Relaxed surfaces of Mg2MnN2 (Immm)

Miller indices refer to the conventional cell with roughly a = 2.9 Å, b = 4.2 Å, c = 9.1 Å. A slab's termination, or an adsorbate's site, needn't be the most stable one. Unless it was free, the lattice is the bulk crystal's, which may come from another functional.

A (011) slab (12 Mg, 6 Mn and 12 N atoms), relaxed in r2SCAN+rVV10:
30
Lattice="5.2163 0 0 -1.659 5.6537 0 0 0 24.414" pbc="T T F"
Mg 0.275 1.617 7.225
Mg -0.555 4.444 7.225
N 1.923 0.568 7.849
N 1.093 3.395 7.849
Mn 2.707 2.331 8.321
Mn 1.877 5.158 8.321
N 4.275 1.259 8.952
N 3.445 4.086 8.952
Mg 0.797 0.237 9.606
Mg -0.033 3.064 9.606
Mg 3.679 1.086 10.982
Mg 2.85 3.912 10.982
N 0.212 0.066 11.648
N -0.618 2.893 11.648
Mn 0.97 1.824 12.207
Mn 0.141 4.651 12.207
N 2.558 0.756 12.766
N 1.729 3.583 12.766
Mg 3.478 2.563 13.432
Mg 2.648 5.39 13.432
Mg 1.973 0.585 14.808
Mg 1.144 3.412 14.808
N 2.882 2.389 15.462
N 2.052 5.216 15.462
Mn 4.45 1.317 16.093
Mn 3.62 4.144 16.093
N 0.847 0.254 16.565
N 0.018 3.08 16.565
Mg 1.666 2.031 17.189
Mg 0.836 4.858 17.189

A (010) slab (20 Mg, 10 Mn and 20 N atoms), relaxed in r2SCAN+rVV10:
50
Lattice="5.892 0 0 -2.9546 9.0768 0 0 0 22.7632" pbc="T T F"
Mg -0.005 2.77 7.135
Mg 2.941 2.77 7.135
Mg -0.003 6.306 7.135
Mg 2.943 6.306 7.135
Mn 0 0 7.161
Mn 2.946 0 7.161
N 1.47 1.351 7.185
N 4.416 1.351 7.185
N -1.479 7.725 7.185
N 1.467 7.725 7.185
Mg 1.47 1.643 9.27
Mg 4.416 1.643 9.27
N -0.005 3.19 9.268
N 2.941 3.19 9.268
Mn -1.477 4.538 9.276
Mn 1.469 4.538 9.276
N -0.004 5.887 9.268
N 2.942 5.887 9.268
Mg -1.479 7.433 9.27
Mg 1.467 7.433 9.27
Mn 0 0 11.382
Mn 2.946 0 11.382
N 1.472 1.351 11.382
N 4.418 1.351 11.382
Mg -0.003 2.885 11.382
Mg 2.943 2.885 11.382
Mg -0.005 6.192 11.382
Mg 2.941 6.192 11.382
N -1.481 7.726 11.382
N 1.465 7.726 11.382
Mg 1.47 1.643 13.494
Mg 4.416 1.643 13.494
N -0.005 3.19 13.495
N 2.941 3.19 13.495
Mn -1.477 4.538 13.487
Mn 1.469 4.538 13.487
N -0.004 5.887 13.495
N 2.942 5.887 13.495
Mg -1.479 7.433 13.494
Mg 1.467 7.433 13.494
Mn 0 0 15.602
Mn 2.946 0 15.602
N 1.47 1.351 15.578
N 4.416 1.351 15.578
Mg -0.005 2.77 15.628
Mg 2.941 2.77 15.628
Mg -0.003 6.306 15.628
Mg 2.943 6.306 15.628
N -1.479 7.725 15.578
N 1.467 7.725 15.578

A (103) slab (12 Mg, 6 Mn and 12 N atoms), relaxed in r2SCAN+rVV10:
30
Lattice="4.2216 0 0 2.1108 6.3374 0 0 0 25.0932" pbc="T T F"
Mg 2.111 2.273 7.063
N 2.111 4.431 7.133
Mg 4.222 4.133 7.246
N 4.222 1.988 7.316
Mn 4.222 0.02 7.413
N 4.222 0.079 9.314
Mg 2.111 4.241 9.253
Mn 4.222 2.072 9.364
N 4.222 4.052 9.488
Mg 4.222 6.167 9.489
N 4.222 2.12 11.374
Mg 2.111 6.319 11.424
Mn 4.222 4.109 11.484
Mg 2.111 1.901 11.58
N 4.222 6.11 11.605
Mg 4.222 2.043 13.513
N 4.222 4.172 13.49
Mn 4.222 6.172 13.61
N 2.111 1.824 13.721
Mg 2.111 3.962 13.668
Mg 4.222 4.114 15.605
N 4.222 6.229 15.607
Mn 2.111 1.871 15.73
N 2.111 3.865 15.781
Mg 2.111 6.041 15.839
Mn 2.111 3.924 17.678
N 2.111 1.957 17.778
Mg 4.222 6.148 17.846
Mg 4.222 1.67 18.028
N 2.111 5.848 17.961

A (110) slab (20 Mg, 10 Mn and 20 N atoms), relaxed in r2SCAN+rVV10:
50
Lattice="5.2163 0 0 0.1407 8.9578 0 0 0 26.4007" pbc="T T F"
Mg 0.938 1.502 8.433
Mg 0.908 4.456 8.422
Mg 3.618 5.98 8.434
Mg 3.587 8.936 8.422
Mn 3.502 3.029 8.529
Mn 0.963 7.509 8.531
N 5.203 0.022 9.478
N 2.666 4.5 9.478
N 2.705 1.559 9.572
N 5.172 2.95 9.552
N 0.168 6.038 9.572
N 2.635 7.429 9.551
Mg 1.75 0.126 10.742
Mn 4.377 1.476 10.7
Mg 1.669 3.041 10.739
Mg 4.428 4.604 10.743
Mn 1.839 5.954 10.698
Mg 4.346 7.52 10.739
N 3.559 0.186 12.012
N 0.676 1.517 12.015
N 1.021 4.666 12.012
N 3.354 5.996 12.015
Mn 5.156 0.094 13.203
Mg 2.415 1.498 13.2
Mg 0.143 3.169 13.205
Mn 2.619 4.573 13.202
Mg 5.094 5.978 13.2
Mg 2.821 7.648 13.206
N 1.537 0.002 14.394
N 1.882 3.15 14.391
N 4.216 4.481 14.394
N 4.56 7.629 14.391
Mg 3.346 0.063 15.663
Mg 0.889 1.626 15.666
Mn 3.397 3.192 15.707
Mg 0.808 4.542 15.663
Mg 3.568 6.105 15.666
Mn 0.859 7.671 15.707
N 5.069 3.109 16.833
N 2.531 7.588 16.834
N 5.109 0.167 16.928
N 2.602 1.717 16.854
N 2.571 4.646 16.927
N 5.281 6.196 16.854
Mn 4.273 1.638 17.876
Mn 1.735 6.117 17.876
Mg 1.65 0.211 17.983
Mg 1.619 3.166 17.972
Mg 4.328 4.69 17.983
Mg 4.298 7.645 17.972
